Relaxed structures: P21/c GeS2(001) on Fm-3m NaH(100)

1 cell of GeS2(001) on 10 of NaH(100), with [100] along [011]; the film is strained by +4.4% and +0.2% in the plane and −0.9% along its normal. The learned potential PET-MAD placed the film on the substrate, for up to three pairs of terminations. DFT then relaxed up to 6 Å on each side of the interface, with the rest of the substrate held and the rest of the film rigid, and the same atoms of each slab alone.

The strained slab of P21/c GeS2(001) alone (32 Ge and 64 S atoms), relaxed in r2SCAN+rVV10:
96
Lattice="6.7302 0 0 0 16.8256 0 0 0 34.56" pbc="T T F"
S 0.11 6.922 6.886
S 3.458 6.939 6.889
S 5.596 3.158 7.078
S 2.211 10.537 7.203
S 6.463 16.438 7.394
S 3.124 14.056 7.48
S 3.121 0.814 8.223
Ge 5.294 1.31 8.295
Ge 1.79 6.59 8.308
Ge 5.159 7.183 8.3
S 6.491 12.895 8.322
Ge 1.934 12.393 8.414
Ge 6.364 3.978 9.015
S 1.804 4.498 9.087
Ge 2.982 9.724 9.14
Ge 6.485 14.988 9.081
Ge 3.139 15.59 9.095
S 5.157 9.223 9.21
S 5.178 5.661 9.918
S 1.819 8.014 10.021
S 6.08 2.119 10.23
S 2.693 11.575 10.359
S 1.448 15.289 10.491
S 4.838 15.361 10.513
S 0.337 4.195 12.719
S 3.665 4.214 12.695
S 5.739 7.957 12.803
S 2.342 0.667 12.971
S 6.451 11.587 13.039
S 3.109 13.889 13.187
S 3.178 10.281 13.915
Ge 5.372 9.832 13.965
Ge 5.363 3.932 14.109
Ge 2.015 4.591 14.131
S 6.529 15.133 14.052
Ge 1.989 15.61 14.131
S 1.981 6.713 14.832
Ge 6.523 7.195 14.758
Ge 3.147 12.345 14.784
Ge 6.495 13.008 14.754
Ge 3.144 1.425 14.926
S 5.339 1.876 14.992
S 5.404 5.477 15.707
S 2.058 3.177 15.852
S 6.18 9.079 15.921
S 2.773 16.376 16.084
S 1.441 12.612 16.169
S 4.848 12.629 16.193
S 0.429 6.946 18.394
S 3.747 6.925 18.372
S 5.834 3.183 18.477
S 2.417 10.479 18.646
S 6.54 16.383 18.711
S 3.193 14.082 18.865
S 3.261 0.864 19.579
Ge 5.457 1.31 19.639
S 6.617 12.837 19.74
Ge 2.102 6.549 19.814
Ge 5.449 7.208 19.778
Ge 2.075 12.361 19.81
Ge 6.611 3.947 20.433
Ge 6.582 14.965 20.429
S 2.068 4.428 20.522
Ge 3.234 15.629 20.459
Ge 3.226 9.725 20.601
S 5.418 9.267 20.654
S 5.488 5.665 21.377
S 2.146 7.97 21.529
S 6.267 2.062 21.593
S 2.857 11.599 21.766
S 1.527 15.364 21.845
S 4.935 15.348 21.866
S 3.776 4.205 24.06
S 0.428 4.252 24.085
S 5.915 7.976 24.209
S 2.533 0.61 24.343
S 0.054 11.538 24.54
S 3.428 13.892 24.657
Ge 5.617 9.829 25.418
S 3.442 10.326 25.359
Ge 5.469 3.959 25.482
Ge 2.124 4.568 25.486
S 0.067 15.052 25.477
Ge 2.237 15.575 25.548
S 2.116 6.662 26.237
Ge 6.67 7.159 26.157
Ge 3.311 1.417 26.282
Ge 3.44 12.364 26.27
Ge 0.08 12.959 26.257
S 5.487 1.909 26.353
S 5.472 5.499 27.091
S 2.139 3.115 27.175
S 6.383 9.021 27.36
S 3 16.39 27.492
S 1.757 12.621 27.68
S 5.143 12.617 27.675
